Relaxed surfaces of ThINSnSe (Pmmn)

Miller indices refer to the conventional cell with roughly a = 4.2 Å, b = 4.2 Å, c = 16.8 Å. A slab's termination, or an adsorbate's site, needn't be the most stable one. Unless it was free, the lattice is the bulk crystal's, which may come from another functional.

A (001) slab (2 I, 2 N, 2 Se, 2 Sn and 2 Th atoms), relaxed in r2SCAN with the first 2 atoms held:
10
Lattice="4.174 0 0 0 4.1788 0 0 0 28.3596" pbc="T T F"
I 3.131 3.134 14.346
Th 1.044 1.045 16.336
Sn 1.044 3.134 7.813
Se 3.131 1.045 8.101
Se 1.044 3.134 10.505
Sn 3.131 1.045 10.79
N 3.131 1.045 17.449
N 1.044 3.134 17.447
Th 3.131 3.134 18.56
I 1.044 1.045 20.548
